Relaxed point defects in CdZnSn2O6 (R-3)

Each is one defect in a periodic cell, named by the atoms that it adds and removes. Nearby atoms may have rearranged, and its site needn't be the most stable one. Unless it was free, the lattice is the bulk crystal's, which may come from another functional.

One O vacancy (Cd8O47Sn16Zn8, charge +1, atomic moments summing to 0.6 μB), loosely relaxed in r2SCAN:
79
Lattice="-10.7795 0 0 -5.3898 -9.3353 0 -5.3898 -3.1118 9.7061" pbc="T T T"
Zn -10.736 -3.08 0.438
Zn -13.466 -7.821 0.471
Zn -8.099 -7.792 0.49
Zn -5.415 -3.101 0.466
O -14.345 -9.493 1.192
O -8.948 -9.5 1.196
O -11.587 -7.664 1.209
O -6.193 -7.666 1.211
O -14.505 -6.183 1.209
O -9.128 -6.203 1.205
O -11.566 -4.813 1.156
O -6.239 -4.804 1.192
O -8.869 -3.002 1.189
O -3.523 -3.031 1.198
O -11.85 -1.559 1.201
O -6.458 -1.519 1.175
Sn -13.394 -4.673 1.992
Sn -16.188 -9.36 2.117
Sn -10.796 -9.347 2.109
Sn -8.09 -4.668 2.115
Sn -10.769 -6.244 2.542
Sn -5.393 -6.223 2.511
Sn -8.091 -1.566 2.531
Sn -2.724 -1.573 2.529
O -12.604 -5.947 3.45
O -12.376 -9.496 3.485
O -6.994 -9.52 3.49
O -15.512 -7.885 3.484
O -10.114 -7.903 3.493
O -7.159 -5.966 3.494
O -9.694 -4.811 3.486
O -12.93 -3.286 3.497
O -7.396 -3.225 3.481
O -4.496 -1.35 3.475
O -9.868 -1.323 3.483
Cd -13.476 -7.794 4.372
Cd -8.072 -7.789 4.386
Cd -10.815 -3.11 4.385
Cd -5.395 -3.122 4.431
Cd -16.162 -9.342 5.326
Cd -10.78 -9.322 5.324
Cd -8.103 -4.66 5.325
Cd -13.424 -4.662 5.359
O -17.091 -11.153 6.219
O -11.684 -11.137 6.237
O -14.133 -9.222 6.221
O -8.75 -9.236 6.224
O -17.268 -7.632 6.215
O -11.883 -7.606 6.206
O -14.402 -6.452 6.182
O -9.002 -6.477 6.219
O -11.415 -4.556 6.225
O -6.037 -4.55 6.19
O -14.569 -2.971 6.226
O -9.178 -2.95 6.234
Sn -18.855 -10.885 7.182
Sn -13.464 -10.879 7.183
Sn -16.168 -6.217 7.156
Sn -10.764 -6.22 7.181
Sn -13.467 -7.762 7.577
Sn -8.074 -7.776 7.584
Sn -10.763 -3.104 7.606
Sn -5.379 -3.107 7.611
O -15.107 -10.914 8.533
O -9.719 -10.917 8.532
O -18.059 -9.438 8.524
O -12.676 -9.429 8.51
O -15.306 -7.613 8.496
O -9.917 -7.634 8.515
O -12.418 -6.246 8.509
O -7.031 -6.245 8.506
O -15.369 -4.784 8.514
O -9.974 -4.78 8.528
O -12.615 -2.954 8.522
O -7.22 -2.953 8.529
Zn -16.149 -9.318 9.214
Zn -10.789 -9.324 9.155
Zn -13.457 -4.661 9.228
Zn -8.07 -4.652 9.205

One Sn vacancy (Cd8O48Sn15Zn8, charge -4), loosely relaxed in r2SCAN:
79
Lattice="-10.7795 0 0 -5.3898 -9.3353 0 -5.3898 -3.1118 9.7061" pbc="T T T"
Zn -13.542 -7.836 0.575
Zn -8.004 -7.809 0.576
Zn -5.395 -3.113 0.576
Zn -10.798 -3.027 0.575
O -14.136 -9.588 1.032
O -6.188 -7.45 1.032
O -12.022 -1.639 1.029
O -8.963 -9.43 1.197
O -11.571 -7.676 1.178
O -14.466 -6.198 1.198
O -9.129 -6.183 1.178
O -11.644 -4.815 1.178
O -6.225 -4.761 1.231
O -8.916 -3.046 1.198
O -3.553 -3.012 1.233
O -6.402 -1.566 1.229
Sn -10.794 -9.372 2.118
Sn -8.048 -4.661 2.118
Sn -13.502 -4.639 2.118
Sn -5.376 -6.387 2.519
Sn -10.781 -6.224 2.486
Sn -8.235 -1.486 2.519
Sn -2.564 -1.463 2.519
O -12.369 -9.494 3.488
O -10.161 -7.872 3.486
O -7.153 -5.963 3.489
O -12.517 -5.933 3.487
O -9.661 -4.864 3.485
O -4.307 -4.84 3.461
O -12.819 -3.212 3.488
O -7.43 -3.185 3.458
O -4.437 -1.307 3.461
O -7.151 -9.485 3.704
O -15.42 -7.731 3.712
O -9.769 -1.449 3.71
Cd -5.391 -3.112 4.287
Cd -13.425 -7.766 4.376
Cd -8.12 -7.744 4.377
Cd -10.793 -3.162 4.377
Cd -16.171 -9.335 5.034
Cd -10.782 -9.357 5.292
Cd -13.494 -4.655 5.291
Cd -8.066 -4.658 5.29
O -17.063 -11.133 6.227
O -11.711 -11.149 6.202
O -14.169 -9.211 6.227
O -17.28 -7.666 6.227
O -11.872 -7.615 6.216
O -9.03 -6.474 6.216
O -11.44 -4.585 6.217
O -6.05 -4.568 6.203
O -14.581 -2.955 6.203
O -8.81 -9.248 6.271
O -14.383 -6.419 6.271
O -9.149 -3.007 6.27
Sn -18.836 -10.9 7.171
Sn -13.482 -10.862 7.17
Sn -16.193 -6.245 7.17
Sn -10.78 -6.224 7.221
Sn -13.49 -7.757 7.576
Sn -8.097 -7.805 7.577
Sn -10.752 -3.11 7.576
Sn -5.39 -3.111 7.597
O -15.123 -10.914 8.51
O -9.706 -10.934 8.48
O -18.058 -9.452 8.509
O -12.68 -9.402 8.451
O -9.943 -7.669 8.514
O -15.326 -7.64 8.509
O -7.076 -6.28 8.453
O -12.448 -6.227 8.515
O -15.397 -4.797 8.479
O -9.947 -4.776 8.513
O -12.583 -2.989 8.453
O -7.238 -2.939 8.479
Zn -16.168 -9.335 9.2
Zn -10.817 -9.383 9.282
Zn -8.032 -4.676 9.279
Zn -13.498 -4.616 9.282

One Sn vacancy (Cd8O48Sn15Zn8, charge -3, atomic moments summing to 0.9 μB), loosely relaxed in r2SCAN:
79
Lattice="-10.7795 0 0 -5.3898 -9.3353 0 -5.3898 -3.1118 9.7061" pbc="T T T"
Zn -5.396 -3.112 0.545
Zn -13.535 -7.821 0.56
Zn -8.026 -7.811 0.557
Zn -10.783 -3.045 0.553
O -14.126 -9.587 1.026
O -6.202 -7.429 1.029
O -12.032 -1.661 1.026
O -8.958 -9.438 1.201
O -11.576 -7.676 1.182
O -14.475 -6.195 1.199
O -9.126 -6.188 1.18
O -11.641 -4.809 1.18
O -6.216 -4.775 1.224
O -8.909 -3.043 1.2
O -3.547 -3.001 1.224
O -6.407 -1.566 1.223
Sn -10.797 -9.367 2.12
Sn -8.052 -4.668 2.12
Sn -13.494 -4.64 2.121
Sn -5.365 -6.361 2.535
Sn -10.781 -6.224 2.49
Sn -8.216 -1.499 2.521
Sn -2.589 -1.47 2.531
O -12.373 -9.497 3.488
O -10.158 -7.875 3.487
O -7.146 -5.966 3.489
O -12.519 -5.932 3.49
O -9.658 -4.863 3.488
O -4.301 -4.83 3.466
O -12.817 -3.206 3.485
O -7.426 -3.189 3.459
O -4.443 -1.308 3.468
O -7.134 -9.479 3.684
O -15.415 -7.767 3.667
O -9.783 -1.447 3.687
Cd -5.392 -3.111 4.318
Cd -13.423 -7.764 4.382
Cd -8.124 -7.743 4.386
Cd -10.794 -3.17 4.387
Cd -16.168 -9.336 5.049
Cd -10.786 -9.354 5.302
Cd -13.493 -4.653 5.301
Cd -8.067 -4.661 5.3
O -17.065 -11.13 6.225
O -11.711 -11.149 6.211
O -14.174 -9.214 6.231
O -17.275 -7.665 6.224
O -11.878 -7.618 6.22
O -9.027 -6.476 6.219
O -11.443 -4.58 6.221
O -6.052 -4.565 6.211
O -14.582 -2.955 6.213
O -8.802 -9.246 6.264
O -14.387 -6.427 6.265
O -9.154 -3.001 6.265
Sn -18.837 -10.898 7.173
Sn -13.483 -10.864 7.173
Sn -16.192 -6.243 7.171
Sn -10.781 -6.225 7.21
Sn -13.492 -7.76 7.58
Sn -8.092 -7.804 7.578
Sn -10.757 -3.105 7.579
Sn -5.39 -3.11 7.603
O -15.119 -10.917 8.517
O -9.709 -10.929 8.491
O -18.062 -9.451 8.513
O -12.674 -9.406 8.459
O -9.94 -7.66 8.514
O -15.327 -7.636 8.514
O -7.077 -6.274 8.458
O -12.443 -6.233 8.519
O -15.397 -4.797 8.49
O -9.956 -4.777 8.512
O -12.588 -2.988 8.459
O -7.238 -2.941 8.492
Zn -16.169 -9.335 9.194
Zn -10.804 -9.363 9.264
Zn -8.051 -4.674 9.257
Zn -13.491 -4.627 9.261

One interstitial O atom (Cd8O49Sn16Zn8, charge -2), relaxed in r2SCAN:
81
Lattice="-10.7795 0 0 -5.3898 -9.3353 0 -5.3898 -3.1118 9.7061" pbc="T T T"
Zn -5.38 -3.148 0.217
Zn -13.47 -7.751 0.497
Zn -10.79 -3.195 0.502
Zn -8.213 -7.753 0.826
O -3.475 -0.41 0.899
O -9.17 -5.983 1.049
O -14.578 -6.202 1.135
O -6.235 -4.805 1.133
O -3.497 -3.097 1.147
O -8.855 -2.906 1.119
O -6.428 -1.53 1.082
O -14.328 -9.418 1.192
O -6.238 -7.7 1.215
O -11.603 -7.649 1.203
O -11.609 -4.872 1.258
O -11.707 -1.578 1.251
Sn -10.694 -9.377 1.894
Sn -8.082 -4.593 2.03
Sn -16.157 -9.332 2.144
Sn -13.468 -4.724 2.086
Sn -2.658 -1.603 2.424
Sn -5.419 -6.219 2.494
Sn -8.033 -1.484 2.464
O -9.421 -7.958 2.584
Sn -10.702 -6.316 2.75
O -12.256 -9.41 3.376
O -12.629 -6.031 3.443
O -7.194 -5.938 3.424
O -9.642 -4.683 3.406
O -7.366 -3.15 3.402
O -4.433 -1.273 3.377
O -6.991 -9.515 3.472
O -15.499 -7.854 3.488
O -4.308 -4.826 3.455
O -12.83 -3.236 3.462
O -9.765 -1.256 3.508
Cd -10.801 -3.058 4.337
Cd -5.352 -3.07 4.3
Cd -8.174 -7.733 4.443
Cd -13.461 -7.837 4.469
O -10.423 -7.061 4.689
Cd -10.753 -9.334 5.223
Cd -8.057 -4.588 5.228
Cd -16.209 -9.344 5.322
Cd -13.535 -4.692 5.28
O -11.487 -4.592 6.117
O -6.009 -4.582 6.129
O -14.583 -2.91 6.138
O -17.122 -11.175 6.198
O -11.754 -11.119 6.175
O -8.734 -9.203 6.237
O -14.396 -6.505 6.238
O -9.216 -2.964 6.202
O -14.253 -9.276 6.318
O -17.249 -7.655 6.257
O -12.019 -7.883 6.379
O -8.735 -6.28 6.455
Sn -10.74 -6.364 6.777
Sn -18.87 -10.882 7.173
Sn -13.514 -10.92 7.249
Sn -16.168 -6.211 7.169
Sn -10.813 -3.192 7.546
Sn -5.396 -3.101 7.497
Sn -13.526 -7.822 7.703
Sn -8.043 -7.774 7.66
O -9.963 -7.681 8.397
O -12.41 -6.271 8.443
O -10.061 -4.886 8.393
O -15.345 -4.736 8.423
O -7.213 -3.067 8.394
O -15.196 -11.008 8.537
O -9.756 -10.929 8.467
O -18.066 -9.471 8.546
O -12.656 -2.997 8.469
O -12.739 -9.518 8.6
O -15.371 -7.604 8.55
O -6.968 -6.265 8.604
Zn -13.469 -4.728 9.135
Zn -8.166 -4.703 9.05
Zn -10.819 -9.351 9.16
Zn -16.163 -9.374 9.361

One interstitial O atom (Cd8O49Sn16Zn8, charge -1, atomic moments summing to 0.9 μB), loosely relaxed in r2SCAN:
81
Lattice="-10.7795 0 0 -5.3898 -9.3353 0 -5.3898 -3.1118 9.7061" pbc="T T T"
Zn -5.373 -3.149 0.415
Zn -13.481 -7.765 0.487
Zn -10.781 -3.163 0.474
Zn -8.201 -7.763 0.692
O -3.498 -0.38 0.94
O -9.171 -5.996 1.005
O -8.871 -2.945 1.146
O -6.43 -1.549 1.119
O -14.326 -9.458 1.17
O -11.605 -7.678 1.198
O -6.235 -7.687 1.204
O -14.565 -6.211 1.161
O -11.636 -4.851 1.181
O -6.238 -4.822 1.166
O -3.493 -3.068 1.174
O -11.748 -1.564 1.209
Sn -10.715 -9.385 1.963
Sn -16.16 -9.338 2.116
Sn -13.475 -4.706 2.087
Sn -8.088 -4.628 2.055
Sn -5.415 -6.232 2.521
Sn -2.661 -1.582 2.458
Sn -8.059 -1.523 2.486
O -9.372 -7.947 2.563
Sn -10.73 -6.277 2.56
O -12.291 -9.46 3.393
O -12.584 -5.977 3.431
O -9.666 -4.758 3.416
O -7.392 -3.187 3.432
O -4.435 -1.275 3.415
O -6.97 -9.513 3.472
O -15.479 -7.877 3.475
O -7.192 -5.957 3.451
O -4.303 -4.825 3.464
O -12.816 -3.227 3.463
O -9.803 -1.283 3.49
O -10.493 -7.409 4.299
Cd -10.788 -3.091 4.349
Cd -5.368 -3.092 4.325
Cd -13.413 -7.798 4.392
Cd -8.139 -7.78 4.429
Cd -10.794 -9.396 5.316
Cd -16.167 -9.327 5.307
Cd -13.495 -4.679 5.285
Cd -8.09 -4.64 5.265
O -11.743 -11.156 6.185
O -17.104 -11.145 6.204
O -14.161 -9.253 6.246
O -8.755 -9.216 6.239
O -17.278 -7.64 6.226
O -14.398 -6.491 6.205
O -11.462 -4.585 6.173
O -6.046 -4.571 6.159
O -9.2 -2.96 6.213
O -14.581 -2.933 6.169
O -11.925 -7.694 6.306
O -8.934 -6.399 6.327
Sn -16.173 -6.212 7.146
Sn -10.788 -6.25 7.13
Sn -18.867 -10.885 7.171
Sn -13.489 -10.906 7.224
Sn -5.39 -3.112 7.537
Sn -13.501 -7.794 7.627
Sn -8.076 -7.773 7.627
Sn -10.796 -3.132 7.56
O -15.356 -4.762 8.449
O -7.209 -3.011 8.447
O -15.155 -10.954 8.528
O -9.746 -10.926 8.483
O -18.067 -9.455 8.525
O -12.695 -9.467 8.532
O -9.94 -7.652 8.51
O -15.353 -7.604 8.493
O -12.433 -6.264 8.511
O -7.012 -6.248 8.535
O -10.032 -4.81 8.469
O -12.637 -2.977 8.484
Zn -8.117 -4.674 9.131
Zn -10.802 -9.355 9.218
Zn -13.483 -4.683 9.185
Zn -16.167 -9.324 9.257

One interstitial Cd atom (Cd9O48Sn16Zn8, charge +2), loosely relaxed in r2SCAN:
81
Lattice="-10.7795 0 0 -5.3898 -9.3353 0 -5.3898 -3.1118 9.7061" pbc="T T T"
Zn -13.528 -7.795 0.433
Zn -8.067 -7.81 0.439
Zn -10.794 -3.07 0.448
Zn -5.398 -3.11 0.841
O -11.582 -7.768 1.029
O -9.049 -6.144 1.042
O -11.733 -4.762 1.042
O -14.332 -9.492 1.184
O -8.917 -9.47 1.226
O -6.19 -7.659 1.18
O -14.536 -6.23 1.23
O -6.25 -4.815 1.242
O -8.925 -2.984 1.228
O -3.495 -3.001 1.232
O -11.85 -1.524 1.186
O -6.458 -1.525 1.23
Sn -16.18 -9.337 2.092
Sn -10.77 -9.336 2.106
Sn -10.789 -6.223 2.084
Sn -13.494 -4.693 2.112
Sn -8.108 -4.652 2.111
Sn -5.423 -6.23 2.551
Sn -2.692 -1.576 2.55
Sn -8.089 -1.538 2.55
O -10.076 -7.765 3.34
O -12.478 -6.076 3.349
O -9.813 -4.841 3.349
O -12.344 -9.45 3.5
O -6.956 -9.542 3.499
O -15.579 -7.888 3.499
O -7.221 -5.964 3.505
O -4.28 -4.841 3.503
O -12.806 -3.266 3.503
O -7.455 -3.22 3.503
O -4.469 -1.286 3.497
O -9.837 -1.249 3.499
Cd -8.038 -7.852 4.332
Cd -13.57 -7.807 4.333
Cd -10.764 -3.036 4.33
Cd -5.4 -3.121 4.364
Cd -10.786 -6.236 4.85
Cd -16.182 -9.346 5.328
Cd -10.821 -9.435 5.364
Cd -8.009 -4.666 5.362
Cd -13.548 -4.625 5.361
O -17.113 -11.182 6.196
O -11.746 -11.223 6.193
O -14.127 -9.255 6.188
O -8.779 -9.202 6.191
O -17.308 -7.629 6.192
O -14.368 -6.512 6.189
O -6.001 -4.584 6.195
O -9.24 -3.025 6.192
O -14.626 -2.928 6.193
O -11.773 -7.63 6.346
O -9.106 -6.39 6.355
O -11.513 -4.708 6.354
Sn -18.892 -10.894 7.14
Sn -13.496 -10.936 7.14
Sn -16.164 -6.243 7.146
Sn -13.481 -7.822 7.581
Sn -8.092 -7.777 7.585
Sn -10.799 -6.246 7.614
Sn -10.816 -3.138 7.585
Sn -5.401 -3.134 7.6
O -15.126 -10.952 8.461
O -9.735 -10.943 8.506
O -18.089 -9.47 8.462
O -12.667 -9.49 8.465
O -15.338 -7.661 8.451
O -7.05 -6.24 8.468
O -15.394 -4.812 8.511
O -12.668 -2.999 8.466
O -7.251 -2.981 8.503
O -9.855 -7.711 8.654
O -12.54 -6.33 8.652
O -10.006 -4.701 8.666
Zn -16.185 -9.369 8.863
Zn -10.803 -9.4 9.249
Zn -13.521 -4.661 9.248
Zn -8.066 -4.67 9.246

One interstitial Zn atom (Cd8O48Sn16Zn9, charge +2), loosely relaxed in r2SCAN:
81
Lattice="-10.7795 0 0 -5.3898 -9.3353 0 -5.3898 -3.1118 9.7061" pbc="T T T"
Zn -13.53 -7.791 0.445
Zn -8.068 -7.822 0.446
Zn -10.774 -3.08 0.461
Zn -5.395 -3.114 0.799
O -11.598 -7.751 1.087
O -9.059 -6.173 1.099
O -11.706 -4.766 1.096
O -14.328 -9.518 1.162
O -6.175 -7.653 1.163
O -6.242 -4.822 1.235
O -3.495 -2.996 1.228
O -11.865 -1.526 1.167
O -6.459 -1.533 1.227
O -8.951 -9.446 1.254
O -14.495 -6.216 1.253
O -8.924 -3.032 1.255
Sn -16.181 -9.343 2.075
Sn -10.798 -9.337 2.142
Sn -13.478 -4.671 2.146
Sn -8.093 -4.683 2.148
Sn -10.787 -6.229 2.17
Sn -5.397 -6.232 2.548
Sn -8.099 -1.564 2.549
Sn -2.703 -1.56 2.549
O -12.376 -9.475 3.503
O -6.964 -9.513 3.476
O -15.546 -7.903 3.473
O -10.168 -7.747 3.481
O -12.413 -6.014 3.482
O -7.183 -5.981 3.509
O -9.786 -4.931 3.48
O -4.27 -4.841 3.515
O -12.81 -3.234 3.507
O -7.454 -3.233 3.517
O -9.86 -1.276 3.475
O -4.477 -1.284 3.511
Cd -13.543 -7.784 4.323
Cd -8.074 -7.839 4.322
Cd -10.757 -3.075 4.322
Cd -5.4 -3.124 4.391
Zn -10.791 -6.235 4.848
Cd -16.183 -9.346 5.304
Cd -10.827 -9.395 5.371
Cd -8.041 -4.689 5.374
Cd -13.511 -4.634 5.372
O -17.107 -11.187 6.178
O -11.722 -11.195 6.218
O -14.126 -9.237 6.176
O -8.774 -9.238 6.185
O -17.314 -7.631 6.177
O -11.796 -7.539 6.212
O -14.401 -6.492 6.186
O -9.17 -6.459 6.212
O -11.417 -4.723 6.215
O -6.035 -4.57 6.218
O -14.618 -2.959 6.218
O -9.207 -2.994 6.187
Sn -18.878 -10.911 7.143
Sn -13.484 -10.907 7.144
Sn -16.187 -6.24 7.148
Sn -13.49 -7.788 7.549
Sn -8.106 -7.801 7.547
Sn -10.797 -6.241 7.526
Sn -10.785 -3.131 7.548
Sn -5.401 -3.13 7.617
O -12.658 -9.44 8.44
O -7.094 -6.252 8.437
O -12.631 -3.023 8.438
O -15.123 -10.937 8.465
O -9.717 -10.946 8.527
O -18.086 -9.474 8.464
O -15.341 -7.649 8.461
O -15.41 -4.821 8.533
O -7.253 -2.956 8.525
O -9.878 -7.706 8.596
O -12.524 -6.299 8.596
O -9.986 -4.715 8.602
Zn -16.185 -9.356 8.907
Zn -10.805 -9.391 9.241
Zn -8.058 -4.677 9.241
Zn -13.514 -4.648 9.244

One interstitial Sn atom (Cd8O48Sn17Zn8, charge +4), loosely relaxed in r2SCAN:
81
Lattice="-10.7795 0 0 -5.3898 -9.3353 0 -5.3898 -3.1118 9.7061" pbc="T T T"
Zn -10.682 -0.086 0.041
Sn -8.13 -7.759 0.34
Zn -5.446 -3.093 0.485
Zn -13.445 -7.748 0.592
Zn -10.872 -3.168 0.601
O -8.941 -9.429 1.17
O -11.555 -7.643 1.163
O -14.64 -6.222 1.162
O -9.14 -6.207 1.173
O -11.686 -4.873 1.173
O -6.306 -4.839 1.161
O -3.506 -2.953 1.166
O -8.957 -2.923 1.169
O -6.528 -1.492 1.183
O -6.297 -7.822 1.288
O -11.727 -1.4 1.303
O -14.534 -9.344 1.355
Sn -10.854 -9.318 2.115
Sn -13.535 -4.679 2.078
Sn -8.143 -4.615 2.096
Sn -5.458 -6.188 2.547
Sn -2.724 -1.569 2.541
Sn -8.152 -1.521 2.545
Sn -16.234 -9.326 2.631
Sn -10.851 -6.223 2.578
O -7.254 -5.971 3.429
O -9.746 -4.778 3.427
O -4.319 -4.792 3.445
O -12.805 -3.235 3.418
O -4.508 -1.26 3.418
O -12.441 -9.427 3.456
O -10.128 -7.874 3.469
O -12.643 -5.993 3.463
O -7.502 -3.199 3.465
O -7.126 -9.56 3.708
O -15.636 -7.747 3.701
O -9.8 -1.301 3.74
Cd -5.444 -3.082 4.124
Cd -13.525 -7.764 4.46
Cd -8.143 -7.729 4.47
Cd -10.859 -3.132 4.464
Cd -10.784 -9.282 5.279
Cd -13.542 -4.669 5.281
Cd -8.169 -4.676 5.262
Cd -16.276 -9.299 5.635
O -11.852 -11.119 6.015
O -14.576 -2.84 6.043
O -6.111 -4.623 6.104
O -17.138 -11.144 6.341
O -14.205 -9.174 6.279
O -8.84 -9.203 6.326
O -11.935 -7.677 6.297
O -17.356 -7.57 6.302
O -14.43 -6.424 6.318
O -9.058 -6.435 6.272
O -11.554 -4.555 6.28
O -9.273 -3.03 6.296
Sn -13.559 -10.891 7.028
Sn -18.938 -10.872 7.23
Sn -16.21 -6.187 7.23
Sn -10.846 -6.218 7.18
Sn -5.441 -3.072 7.174
Sn -13.527 -7.758 7.651
Sn -8.138 -7.737 7.651
Sn -10.876 -3.126 7.665
O -15.409 -4.583 8.44
O -9.959 -11.005 8.468
O -7.241 -2.944 8.54
O -15.095 -10.904 8.574
O -12.721 -9.544 8.571
O -18.18 -9.441 8.583
O -15.365 -7.608 8.575
O -9.956 -7.552 8.574
O -12.446 -6.295 8.578
O -7.026 -6.216 8.608
O -10.089 -4.765 8.574
O -12.735 -2.931 8.605
Zn -8.214 -4.742 9.15
Zn -16.309 -9.269 9.249
Zn -10.728 -9.239 9.178
Zn -13.448 -4.722 9.18

One interstitial Sn atom (Cd8O48Sn17Zn8, charge +2), loosely relaxed in r2SCAN:
81
Lattice="-10.7795 0 0 -5.3898 -9.3353 0 -5.3898 -3.1118 9.7061" pbc="T T T"
Zn -10.609 -0.048 0.059
Sn -8.123 -7.757 0.346
Zn -5.432 -3.095 0.48
Zn -13.425 -7.741 0.594
Zn -10.868 -3.153 0.591
O -8.941 -9.458 1.16
O -11.545 -7.64 1.168
O -14.628 -6.225 1.162
O -9.16 -6.181 1.159
O -11.678 -4.86 1.173
O -6.293 -4.842 1.151
O -3.502 -2.96 1.163
O -8.945 -2.906 1.158
O -6.513 -1.503 1.192
O -6.253 -7.838 1.286
O -11.702 -1.403 1.314
O -14.496 -9.326 1.386
Sn -10.838 -9.321 2.115
Sn -13.53 -4.68 2.071
Sn -8.139 -4.615 2.079
Sn -5.45 -6.198 2.546
Sn -2.712 -1.57 2.533
Sn -10.837 -6.215 2.577
Sn -8.133 -1.522 2.554
Sn -16.219 -9.333 2.652
O -7.257 -5.981 3.411
O -9.737 -4.766 3.434
O -4.315 -4.799 3.446
O -12.811 -3.239 3.426
O -4.49 -1.258 3.434
O -12.419 -9.428 3.467
O -10.117 -7.87 3.47
O -12.632 -5.992 3.462
O -7.486 -3.211 3.46
O -7.116 -9.57 3.726
O -15.635 -7.745 3.731
O -9.78 -1.313 3.752
Cd -5.428 -3.078 4.135
Cd -13.521 -7.76 4.457
Cd -8.138 -7.73 4.471
Cd -10.866 -3.13 4.468
Cd -10.788 -9.292 5.283
Cd -13.554 -4.661 5.284
Cd -8.172 -4.673 5.254
Cd -16.298 -9.317 5.653
O -11.876 -11.122 5.994
O -6.112 -4.638 6.084
O -14.613 -2.847 6.054
O -17.177 -11.16 6.334
O -14.221 -9.163 6.262
O -8.846 -9.2 6.331
O -11.939 -7.67 6.28
O -17.364 -7.569 6.303
O -14.428 -6.415 6.323
O -9.059 -6.432 6.271
O -11.571 -4.556 6.281
O -9.301 -3.033 6.284
Sn -13.585 -10.888 7.016
Sn -18.965 -10.881 7.239
Sn -16.213 -6.188 7.23
Sn -10.85 -6.216 7.172
Sn -5.49 -3.079 7.186
Sn -13.529 -7.76 7.65
Sn -8.141 -7.737 7.66
Sn -10.898 -3.124 7.673
O -9.979 -10.992 8.464
O -12.721 -9.533 8.548
O -15.421 -4.583 8.452
O -7.264 -2.957 8.493
O -15.121 -10.896 8.56
O -18.179 -9.446 8.585
O -15.371 -7.6 8.574
O -9.964 -7.552 8.57
O -12.442 -6.296 8.574
O -7.034 -6.212 8.605
O -10.095 -4.772 8.57
O -12.762 -2.941 8.622
Zn -8.213 -4.723 9.131
Zn -16.298 -9.266 9.25
Zn -10.749 -9.228 9.185
Zn -13.458 -4.744 9.197

O in place of one Cd atom (Cd7O49Sn16Zn8, charge +2), loosely relaxed in r2SCAN:
80
Lattice="-10.7795 0 0 -5.3898 -9.3353 0 -5.3898 -3.1118 9.7061" pbc="T T T"
Zn -13.468 -7.772 0.492
Zn -5.413 -3.101 0.472
Zn -8.111 -7.823 0.637
Zn -10.72 -3.107 0.649
O -8.984 -9.505 1.15
O -6.188 -7.654 1.13
O -14.519 -6.166 1.125
O -6.274 -4.836 1.142
O -3.476 -3.007 1.104
O -11.835 -1.54 1.132
O -14.309 -9.469 1.165
O -11.569 -7.642 1.205
O -9.132 -6.193 1.196
O -11.616 -4.819 1.173
O -8.819 -3.005 1.155
O -6.432 -1.501 1.189
Sn -16.157 -9.338 2.145
Sn -10.79 -9.316 2.129
Sn -13.474 -4.666 2.075
Sn -8.083 -4.67 2.134
Sn -5.391 -6.204 2.489
Sn -8.057 -1.553 2.53
Sn -2.713 -1.566 2.484
Sn -10.772 -6.207 2.566
O -7.017 -9.476 3.371
O -15.466 -7.838 3.404
O -4.283 -4.798 3.44
O -12.799 -3.216 3.438
O -9.825 -1.321 3.397
O -12.378 -9.467 3.519
O -10.103 -7.874 3.503
O -12.567 -5.967 3.473
O -7.153 -5.998 3.496
O -9.69 -4.764 3.484
O -7.396 -3.222 3.478
O -4.467 -1.301 3.473
Cd -13.516 -7.751 4.344
Cd -8.031 -7.861 4.361
Cd -5.387 -3.114 4.364
Cd -10.788 -2.956 4.407
Cd -10.767 -9.342 5.308
Cd -8.108 -4.672 5.295
Cd -13.462 -4.626 5.257
O -15.993 -9.091 5.709
O -17.095 -11.19 6.246
O -11.776 -11.126 6.215
O -8.702 -9.212 6.213
O -14.725 -9.108 6.152
O -16.751 -8.059 6.162
O -11.975 -7.662 6.227
O -8.947 -6.562 6.217
O -11.44 -4.572 6.186
O -6.06 -4.614 6.224
O -14.604 -2.951 6.191
O -9.197 -2.967 6.225
O -14.368 -6.448 6.26
Sn -10.771 -6.221 7.112
Sn -18.859 -10.903 7.157
Sn -13.499 -10.993 7.258
Sn -16.1 -6.171 7.267
Sn -10.794 -3.14 7.609
Sn -5.387 -3.094 7.577
Sn -8.236 -7.861 7.707
Sn -13.442 -7.628 7.719
O -7.048 -6.368 8.343
O -12.773 -9.416 8.351
O -15.144 -10.914 8.508
O -9.744 -10.888 8.463
O -18.055 -9.452 8.513
O -10.063 -7.664 8.501
O -12.368 -6.152 8.539
O -9.936 -4.807 8.457
O -15.366 -4.734 8.536
O -7.213 -3.003 8.53
O -12.63 -2.941 8.532
O -15.292 -7.6 8.563
Zn -10.858 -9.397 9.249
Zn -8.053 -4.712 9.231
Zn -16.167 -9.335 9.294
Zn -13.488 -4.596 9.298
